Relaxed structures from a DFT study of interstitial Cl at the prismatic ⟨a⟩ edge dislocation in Ru (P63/mmc)

They can include metastable forms and reference structures, such as a clean host or a free molecule. Learned potentials proposed many of the starting structures, and made any amorphous part.

The defect in the dipole's cell (ClRu648), relaxed in PBEsol with the first 428 atoms held:
649
Lattice="36.5623 0 0 1.2785 27.9945 0 0 0 8.4954" pbc="T T T"
Ru 33.139 1.44 0.001
Ru 16.396 1.511 0.001
Ru 13.59 1.647 0.001
Ru 35.95 1.571 0.001
Ru 2.203 1.706 0.001
Ru 5.069 1.844 0.001
Ru 10.767 1.772 0.001
Ru 7.897 1.909 0.001
Ru 17.89 3.741 0.001
Ru 31.65 3.666 0.001
Ru 34.426 3.784 0.001
Ru 0.657 3.914 0.001
Ru 15.121 3.865 0.001
Ru 12.313 3.998 0.001
Ru 3.474 4.056 0.001
Ru 9.509 4.143 0.001
Ru 6.395 4.243 0.001
Ru 22.066 5.915 0.001
Ru 24.777 5.869 0.001
Ru 27.488 5.876 0.001
Ru 30.207 5.932 0.001
Ru 19.352 6 0.001
Ru 32.933 6.026 0.001
Ru 16.627 6.112 0.001
Ru 35.669 6.143 0.001
Ru 13.882 6.231 0.001
Ru 1.887 6.271 0.001
Ru 4.671 6.44 0
Ru 8.126 6.424 0.002
Ru 11.076 6.373 0.001
Ru 23.445 8.224 0.001
Ru 26.122 8.202 0.002
Ru 28.802 8.229 0.001
Ru 20.774 8.295 0.001
Ru 31.477 8.304 0.001
Ru 18.115 8.397 0.001
Ru 34.137 8.417 0.001
Ru 15.479 8.521 0.001
Ru 36.764 8.554 0.001
Ru 2.775 8.739 0.001
Ru 12.884 8.674 0.001
Ru 5.314 8.927 0
Ru 10.343 8.872 0.001
Ru 7.816 8.973 0
Ru 24.787 10.545 0.002
Ru 27.44 10.544 0.001
Ru 22.142 10.601 0.001
Ru 30.089 10.6 0.002
Ru 19.509 10.702 0.001
Ru 32.725 10.705 0.001
Ru 16.89 10.828 0.001
Ru 35.343 10.842 0.001
Ru 1.378 11.002 0.001
Ru 14.286 10.968 0.001
Ru 11.699 11.111 0
Ru 3.963 11.15 0
Ru 9.12 11.232 0
Ru 6.54 11.268 0
Ru 20.863 13.015 0.002
Ru 31.356 13.002 0.001
Ru 18.256 13.143 0.001
Ru 33.964 13.14 0.001
Ru 15.657 13.281 0.001
Ru 36.562 13.297 0.001
Ru 2.6 13.446 0.001
Ru 13.059 13.422 0.001
Ru 10.453 13.534 0
Ru 5.211 13.555 0
Ru 7.834 13.588 0
Ru 17.01 15.596 0.001
Ru 35.2 15.591 0.001
Ru 1.245 15.732 0.001
Ru 14.404 15.726 0.001
Ru 3.868 15.844 0.001
Ru 11.784 15.834 0.001
Ru 6.508 15.903 0
Ru 9.151 15.898 0
Ru 15.769 18.034 0.001
Ru 36.43 18.025 0.001
Ru 2.503 18.141 0.001
Ru 13.133 18.141 0.001
Ru 5.159 18.216 0.001
Ru 7.822 18.243 0
Ru 10.483 18.217 0.001
Ru 1.092 20.422 0.001
Ru 14.523 20.439 0.001
Ru 3.776 20.514 0.001
Ru 11.845 20.524 0.001
Ru 6.469 20.566 0.001
Ru 9.158 20.57 0.001
Ru 2.343 22.786 0.001
Ru 13.249 22.813 0.001
Ru 5.077 22.868 0.001
Ru 7.804 22.904 0.001
Ru 10.526 22.884 0.001
Ru 37.432 25.022 0.001
Ru 3.651 25.136 0.001
Ru 14.694 25.067 0.001
Ru 6.417 25.216 0.001
Ru 9.171 25.229 0.001
Ru 11.925 25.176 0.001
Ru 35.924 27.229 0.001
Ru 16.175 27.292 0.001
Ru 2.173 27.36 0.001
Ru 13.38 27.418 0.001
Ru 4.981 27.483 0.001
Ru 10.567 27.534 0.001
Ru 7.786 27.562 0.001
Ru 14.957 0.839 2.125
Ru 34.579 0.771 2.125
Ru 0.827 0.902 2.125
Ru 3.659 1.037 2.125
Ru 12.157 0.965 2.125
Ru 6.496 1.134 2.125
Ru 9.307 1.102 2.125
Ru 16.472 3.05 2.125
Ru 33.07 2.978 2.125
Ru 35.86 3.106 2.125
Ru 2.108 3.243 2.125
Ru 13.678 3.187 2.125
Ru 10.872 3.315 2.124
Ru 4.968 3.399 2.125
Ru 7.934 3.515 2.124
Ru 23.413 5.112 2.125
Ru 28.861 5.13 2.125
Ru 20.689 5.183 2.125
Ru 31.595 5.213 2.125
Ru 17.957 5.288 2.125
Ru 34.339 5.323 2.125
Ru 0.541 5.446 2.125
Ru 15.217 5.404 2.125
Ru 12.43 5.527 2.125
Ru 3.346 5.568 2.125
Ru 6.318 5.638 2.125
Ru 9.603 5.611 2.124
Ru 24.779 7.427 2.125
Ru 27.469 7.432 2.125
Ru 22.092 7.472 2.125
Ru 30.161 7.484 2.125
Ru 19.414 7.556 2.125
Ru 32.845 7.577 2.125
Ru 16.748 7.666 2.125
Ru 35.508 7.695 2.125
Ru 1.57 7.84 2.125
Ru 14.112 7.795 2.125
Ru 4.108 8.04 2.125
Ru 6.596 8.019 2.122
Ru 11.534 7.96 2.124
Ru 9.025 8.075 2.125
Ru 23.453 9.779 2.125
Ru 26.115 9.755 2.125
Ru 28.778 9.782 2.125
Ru 20.803 9.855 2.125
Ru 31.433 9.858 2.125
Ru 18.169 9.961 2.125
Ru 34.069 9.974 2.125
Ru 15.552 10.085 2.125
Ru 36.681 10.11 2.125
Ru 12.957 10.219 2.124
Ru 2.706 10.267 2.124
Ru 5.28 10.43 2.124
Ru 10.38 10.374 2.124
Ru 7.823 10.495 2.124
Ru 22.152 12.162 2.125
Ru 30.068 12.155 2.125
Ru 19.533 12.269 2.125
Ru 32.691 12.267 2.125
Ru 16.926 12.399 2.125
Ru 35.298 12.409 2.125
Ru 14.328 12.541 2.125
Ru 1.331 12.571 2.125
Ru 3.927 12.704 2.124
Ru 11.735 12.678 2.124
Ru 6.529 12.803 2.124
Ru 9.135 12.777 2.124
Ru 18.28 14.714 2.125
Ru 33.936 14.703 2.125
Ru 15.679 14.852 2.125
Ru 36.534 14.86 2.125
Ru 2.579 14.997 2.124
Ru 13.073 14.981 2.124
Ru 5.198 15.096 2.124
Ru 7.83 15.126 2.124
Ru 10.457 15.081 2.124
Ru 17.046 17.167 2.125
Ru 1.212 17.295 2.125
Ru 14.427 17.294 2.125
Ru 3.847 17.399 2.124
Ru 11.796 17.395 2.124
Ru 6.497 17.454 2.124
Ru 9.149 17.451 2.124
Ru 15.822 19.598 2.125
Ru 2.46 19.695 2.125
Ru 13.163 19.7 2.124
Ru 5.136 19.769 2.124
Ru 7.815 19.795 2.124
Ru 10.493 19.772 2.124
Ru 1.005 21.973 2.125
Ru 14.585 21.995 2.125
Ru 3.73 22.066 2.125
Ru 6.45 22.121 2.124
Ru 9.16 22.127 2.124
Ru 11.872 22.081 2.124
Ru 2.289 24.333 2.125
Ru 5.052 24.422 2.124
Ru 10.537 24.442 2.125
Ru 13.284 24.367 2.125
Ru 7.796 24.463 2.124
Ru 14.748 26.611 2.125
Ru 37.363 26.559 2.125
Ru 3.606 26.682 2.125
Ru 11.949 26.733 2.125
Ru 6.4 26.777 2.125
Ru 9.174 26.795 2.124
Ru 33.139 1.44 4.249
Ru 16.396 1.511 4.249
Ru 13.59 1.647 4.249
Ru 35.95 1.571 4.249
Ru 2.203 1.706 4.249
Ru 5.069 1.844 4.248
Ru 10.767 1.772 4.249
Ru 7.897 1.909 4.248
Ru 17.89 3.741 4.249
Ru 31.65 3.666 4.249
Ru 34.426 3.784 4.249
Ru 0.657 3.914 4.249
Ru 15.121 3.864 4.249
Ru 12.313 3.998 4.249
Ru 3.474 4.056 4.248
Ru 9.509 4.143 4.249
Ru 6.395 4.243 4.249
Ru 22.066 5.915 4.249
Ru 24.777 5.869 4.249
Ru 27.488 5.876 4.249
Ru 30.207 5.932 4.249
Ru 19.352 6 4.249
Ru 32.933 6.026 4.249
Ru 16.627 6.112 4.249
Ru 35.669 6.143 4.249
Ru 13.882 6.231 4.248
Ru 1.887 6.271 4.248
Ru 4.671 6.439 4.248
Ru 8.126 6.424 4.25
Ru 11.076 6.373 4.249
Ru 23.445 8.224 4.249
Ru 26.122 8.202 4.249
Ru 28.802 8.229 4.249
Ru 20.774 8.295 4.249
Ru 31.477 8.304 4.249
Ru 18.115 8.397 4.249
Ru 34.137 8.417 4.249
Ru 15.479 8.521 4.249
Ru 36.764 8.554 4.249
Ru 2.775 8.739 4.248
Ru 12.884 8.674 4.248
Ru 5.314 8.927 4.248
Ru 10.343 8.872 4.249
Ru 7.816 8.973 4.247
Ru 24.787 10.545 4.249
Ru 27.44 10.544 4.249
Ru 22.142 10.601 4.249
Ru 30.089 10.6 4.249
Ru 19.509 10.702 4.249
Ru 32.725 10.705 4.249
Ru 16.89 10.828 4.249
Ru 35.343 10.842 4.249
Ru 1.378 11.002 4.248
Ru 14.286 10.968 4.249
Ru 11.699 11.111 4.248
Ru 3.963 11.15 4.248
Ru 9.12 11.232 4.248
Ru 6.54 11.268 4.248
Ru 20.863 13.015 4.249
Ru 31.356 13.002 4.249
Ru 18.256 13.143 4.249
Ru 33.964 13.14 4.249
Ru 15.657 13.281 4.249
Ru 36.562 13.297 4.249
Ru 2.6 13.446 4.248
Ru 13.059 13.422 4.248
Ru 10.453 13.534 4.248
Ru 5.211 13.555 4.248
Ru 7.834 13.588 4.248
Ru 17.01 15.596 4.249
Ru 35.2 15.591 4.249
Ru 1.245 15.732 4.248
Ru 14.404 15.726 4.248
Ru 3.868 15.844 4.248
Ru 11.784 15.834 4.248
Ru 6.508 15.903 4.248
Ru 9.151 15.898 4.248
Ru 15.769 18.034 4.249
Ru 36.43 18.025 4.249
Ru 2.503 18.141 4.248
Ru 13.133 18.141 4.248
Ru 5.159 18.216 4.248
Ru 7.822 18.243 4.248
Ru 10.483 18.217 4.248
Ru 1.092 20.422 4.249
Ru 14.523 20.439 4.248
Ru 3.776 20.514 4.248
Ru 11.845 20.524 4.248
Ru 6.469 20.566 4.248
Ru 9.158 20.57 4.248
Ru 2.343 22.786 4.249
Ru 13.249 22.813 4.248
Ru 5.077 22.868 4.248
Ru 7.804 22.904 4.248
Ru 10.526 22.884 4.248
Ru 37.432 25.022 4.249
Ru 3.651 25.136 4.249
Ru 14.694 25.067 4.249
Ru 6.417 25.216 4.248
Ru 9.171 25.229 4.248
Ru 11.925 25.176 4.248
Ru 35.924 27.229 4.249
Ru 16.175 27.292 4.249
Ru 2.173 27.36 4.249
Ru 13.38 27.418 4.249
Ru 4.981 27.483 4.249
Ru 10.567 27.534 4.248
Ru 7.786 27.562 4.248
Ru 14.957 0.839 6.372
Ru 34.579 0.771 6.373
Ru 0.827 0.902 6.372
Ru 3.659 1.037 6.372
Ru 12.157 0.965 6.373
Ru 6.496 1.134 6.372
Ru 9.307 1.102 6.372
Ru 16.472 3.05 6.373
Ru 33.07 2.978 6.373
Ru 35.86 3.106 6.372
Ru 2.108 3.243 6.372
Ru 13.678 3.187 6.373
Ru 10.872 3.315 6.372
Ru 4.968 3.399 6.372
Ru 7.934 3.515 6.372
Ru 23.413 5.112 6.373
Ru 28.861 5.13 6.373
Ru 20.689 5.183 6.373
Ru 31.595 5.213 6.373
Ru 17.957 5.288 6.373
Ru 34.339 5.323 6.372
Ru 0.541 5.446 6.372
Ru 15.217 5.404 6.373
Ru 12.43 5.527 6.373
Ru 3.346 5.568 6.373
Ru 6.318 5.638 6.373
Ru 9.602 5.611 6.372
Ru 24.779 7.427 6.373
Ru 27.469 7.432 6.373
Ru 22.092 7.472 6.373
Ru 30.161 7.484 6.373
Ru 19.414 7.556 6.373
Ru 32.845 7.577 6.372
Ru 16.748 7.666 6.373
Ru 35.508 7.695 6.373
Ru 1.57 7.84 6.373
Ru 14.112 7.795 6.372
Ru 4.108 8.04 6.372
Ru 6.596 8.019 6.37
Ru 11.534 7.96 6.372
Ru 9.025 8.075 6.372
Ru 23.453 9.779 6.373
Ru 26.115 9.755 6.373
Ru 28.778 9.782 6.373
Ru 20.803 9.855 6.373
Ru 31.433 9.858 6.373
Ru 18.169 9.961 6.373
Ru 34.069 9.974 6.373
Ru 15.552 10.085 6.372
Ru 36.681 10.11 6.372
Ru 12.957 10.219 6.372
Ru 2.706 10.267 6.372
Ru 5.28 10.43 6.371
Ru 10.38 10.374 6.372
Ru 7.823 10.495 6.371
Ru 22.152 12.162 6.373
Ru 30.068 12.155 6.373
Ru 19.533 12.269 6.373
Ru 32.691 12.267 6.373
Ru 16.926 12.399 6.372
Ru 35.298 12.409 6.372
Ru 14.328 12.541 6.372
Ru 1.331 12.571 6.372
Ru 3.927 12.704 6.372
Ru 11.735 12.678 6.372
Ru 6.529 12.803 6.371
Ru 9.135 12.777 6.371
Ru 18.28 14.714 6.372
Ru 33.936 14.703 6.373
Ru 15.679 14.852 6.372
Ru 36.534 14.86 6.372
Ru 2.579 14.997 6.372
Ru 13.073 14.981 6.372
Ru 5.198 15.096 6.371
Ru 7.83 15.126 6.372
Ru 10.457 15.081 6.371
Ru 17.046 17.167 6.372
Ru 1.212 17.295 6.372
Ru 14.427 17.294 6.372
Ru 3.847 17.399 6.372
Ru 11.796 17.395 6.372
Ru 6.497 17.454 6.372
Ru 9.149 17.451 6.372
Ru 15.822 19.598 6.372
Ru 2.46 19.695 6.372
Ru 13.163 19.7 6.372
Ru 5.136 19.769 6.372
Ru 7.815 19.795 6.372
Ru 10.493 19.772 6.372
Ru 1.005 21.973 6.372
Ru 14.585 21.995 6.372
Ru 3.73 22.066 6.372
Ru 6.45 22.121 6.372
Ru 9.16 22.127 6.372
Ru 11.872 22.081 6.372
Ru 2.289 24.333 6.372
Ru 5.052 24.422 6.372
Ru 10.537 24.442 6.372
Ru 13.284 24.367 6.372
Ru 7.796 24.463 6.372
Ru 14.748 26.611 6.372
Ru 37.363 26.559 6.372
Ru 3.606 26.682 6.372
Ru 11.949 26.733 6.372
Ru 6.4 26.777 6.372
Ru 9.174 26.795 6.372
Ru 24.765 1.187 0.002
Ru 27.541 1.212 0.001
Ru 30.343 1.325 0.003
Ru 19.182 1.393 0
Ru 23.403 3.548 0.001
Ru 26.141 3.527 0.002
Ru 20.655 3.63 0.001
Ru 28.883 3.572 0.002
Ru 23.478 12.911 0.001
Ru 26.106 12.867 0.001
Ru 28.74 12.898 0.003
Ru 24.795 15.211 -0.001
Ru 27.412 15.187 0.004
Ru 30.013 15.295 0.006
Ru 32.605 15.431 0.004
Ru 19.607 15.456 0
Ru 28.659 17.588 0.009
Ru 31.242 17.716 0.01
Ru 33.823 17.881 0.006
Ru 24.906 19.846 0.022
Ru 27.323 19.881 0.03
Ru 29.84 19.992 0.011
Ru 32.392 20.162 0.009
Ru 35.006 20.301 0.005
Ru 24.062 22.302 0.028
Ru 30.78 22.426 0.011
Ru 33.487 22.551 0.007
Ru 15.959 22.711 0
Ru 36.186 22.678 0.004
Ru 25.884 24.587 0.025
Ru 29.134 24.636 0.032
Ru 22.997 24.704 0.001
Ru 31.885 24.775 0.005
Ru 34.677 24.904 0.005
Ru 27.421 26.801 0
Ru 30.309 26.977 0.006
Ru 33.135 27.108 0.003
Ru 28.228 22.085 0.145
Ru 23.373 0.449 2.127
Ru 26.149 0.405 2.125
Ru 28.968 0.52 2.126
Ru 20.548 0.585 2.121
Ru 31.772 0.647 2.126
Ru 17.756 0.712 2.123
Ru 22.016 2.815 2.126
Ru 24.769 2.756 2.125
Ru 27.517 2.773 2.126
Ru 19.244 2.934 2.124
Ru 30.289 2.866 2.126
Ru 26.134 5.088 2.125
Ru 24.786 12.096 2.125
Ru 27.43 12.092 2.126
Ru 26.102 14.407 2.124
Ru 28.73 14.44 2.127
Ru 23.479 14.455 2.124
Ru 20.874 14.573 2.123
Ru 31.337 14.555 2.129
Ru 27.402 16.711 2.131
Ru 24.808 16.755 2.122
Ru 22.227 16.876 2.118
Ru 29.975 16.858 2.128
Ru 19.642 17.023 2.121
Ru 32.566 16.988 2.131
Ru 35.161 17.153 2.127
Ru 26.135 18.982 2.119
Ru 23.58 19.13 2.106
Ru 28.624 19.098 2.15
Ru 21.04 19.325 2.114
Ru 31.169 19.274 2.134
Ru 33.746 19.441 2.132
Ru 18.447 19.47 2.119
Ru 36.368 19.577 2.126
Ru 22.683 21.609 2.112
Ru 32.167 21.724 2.141
Ru 19.978 21.761 2.114
Ru 34.882 21.849 2.133
Ru 17.276 21.88 2.121
Ru 27.648 23.739 2.121
Ru 24.341 23.861 2.139
Ru 21.56 24.017 2.114
Ru 30.543 23.953 2.143
Ru 18.783 24.138 2.12
Ru 33.33 24.094 2.129
Ru 36.094 24.217 2.127
Ru 16.032 24.256 2.123
Ru 28.9 26.145 2.125
Ru 23.131 26.231 2.127
Ru 31.771 26.305 2.13
Ru 20.319 26.364 2.119
Ru 34.57 26.437 2.126
Ru 17.528 26.491 2.123
Ru 25.566 21.476 2.172
Ru 29.541 21.509 2.202
Ru 26.028 26.021 2.165
Ru 24.77 1.182 4.249
Ru 27.537 1.207 4.25
Ru 21.992 1.252 4.248
Ru 30.34 1.322 4.249
Ru 19.181 1.394 4.247
Ru 23.403 3.547 4.249
Ru 26.14 3.525 4.25
Ru 20.655 3.628 4.248
Ru 28.885 3.573 4.249
Ru 23.478 12.91 4.248
Ru 26.106 12.867 4.249
Ru 28.74 12.898 4.25
Ru 24.796 15.214 4.25
Ru 22.197 15.309 4.245
Ru 19.607 15.454 4.247
Ru 26.11 17.468 4.246
Ru 23.54 17.61 4.245
Ru 20.97 17.764 4.245
Ru 18.379 17.905 4.246
Ru 24.887 19.814 4.187
Ru 22.386 20.057 4.227
Ru 19.802 20.199 4.242
Ru 17.177 20.327 4.246
Ru 24.071 22.321 4.18
Ru 27.839 22.254 4.212
Ru 21.387 22.47 4.226
Ru 18.667 22.594 4.241
Ru 15.96 22.71 4.247
Ru 29.064 24.617 4.222
Ru 22.975 24.703 4.227
Ru 20.215 24.826 4.243
Ru 17.441 24.952 4.245
Ru 24.617 26.86 4.243
Ru 21.75 27.045 4.246
Ru 30.306 26.967 4.247
Ru 18.959 27.168 4.246
Ru 27.411 15.181 4.25
Ru 30.011 15.301 4.253
Ru 32.604 15.428 4.252
Ru 28.653 17.577 4.26
Ru 31.237 17.727 4.257
Ru 33.822 17.882 4.253
Ru 29.841 19.944 4.274
Ru 27.306 20.001 4.261
Ru 32.384 20.161 4.261
Ru 35.005 20.299 4.253
Ru 30.734 22.433 4.264
Ru 33.464 22.555 4.257
Ru 36.186 22.678 4.251
Ru 26.045 24.371 4.27
Ru 31.887 24.775 4.255
Ru 34.672 24.903 4.251
Ru 27.445 26.823 4.256
Ru 33.135 27.11 4.251
Ru 25.203 21.326 6.207
Ru 22.63 21.623 6.349
Ru 24.239 23.845 6.311
Ru 26.007 26.056 6.341
Ru 23.373 0.441 6.369
Ru 26.155 0.406 6.377
Ru 28.973 0.524 6.374
Ru 20.546 0.587 6.371
Ru 31.773 0.648 6.374
Ru 17.756 0.713 6.372
Ru 22.015 2.817 6.371
Ru 24.769 2.755 6.373
Ru 27.518 2.774 6.373
Ru 19.244 2.933 6.372
Ru 30.289 2.866 6.372
Ru 26.134 5.088 6.373
Ru 24.785 12.096 6.373
Ru 27.431 12.092 6.374
Ru 26.102 14.407 6.373
Ru 28.728 14.439 6.377
Ru 23.479 14.453 6.37
Ru 20.875 14.574 6.371
Ru 31.337 14.555 6.374
Ru 27.405 16.705 6.373
Ru 24.809 16.759 6.37
Ru 22.223 16.869 6.368
Ru 29.975 16.858 6.385
Ru 19.641 17.025 6.368
Ru 32.566 16.99 6.377
Ru 35.161 17.153 6.374
Ru 26.134 18.98 6.373
Ru 28.612 19.105 6.376
Ru 23.603 19.17 6.358
Ru 21.046 19.32 6.364
Ru 31.169 19.268 6.389
Ru 33.746 19.441 6.378
Ru 18.449 19.471 6.369
Ru 36.368 19.577 6.374
Ru 29.521 21.518 6.366
Ru 32.164 21.727 6.379
Ru 19.957 21.76 6.364
Ru 17.272 21.882 6.369
Ru 34.88 21.85 6.374
Ru 27.854 23.783 6.353
Ru 21.556 24.02 6.368
Ru 30.537 23.964 6.376
Ru 18.777 24.137 6.367
Ru 33.341 24.094 6.38
Ru 36.092 24.217 6.373
Ru 16.031 24.256 6.371
Ru 28.924 26.142 6.374
Ru 23.132 26.227 6.367
Ru 31.772 26.309 6.374
Ru 20.312 26.365 6.37
Ru 34.571 26.437 6.375
Ru 17.527 26.491 6.37
Cl 26.353 22.598 7.576
Ru 21.983 1.263 8.495
Ru 22.198 15.312 8.494
Ru 26.105 17.462 8.495
Ru 23.541 17.618 8.483
Ru 20.969 17.763 8.487
Ru 18.379 17.906 8.493
Ru 22.391 20.069 8.485
Ru 19.805 20.198 8.487
Ru 17.177 20.327 8.494
Ru 21.396 22.474 8.488
Ru 18.668 22.594 8.493
Ru 20.209 24.827 8.49
Ru 17.442 24.952 8.494
Ru 24.622 26.886 8.494
Ru 21.754 27.042 8.493
Ru 18.96 27.17 8.494
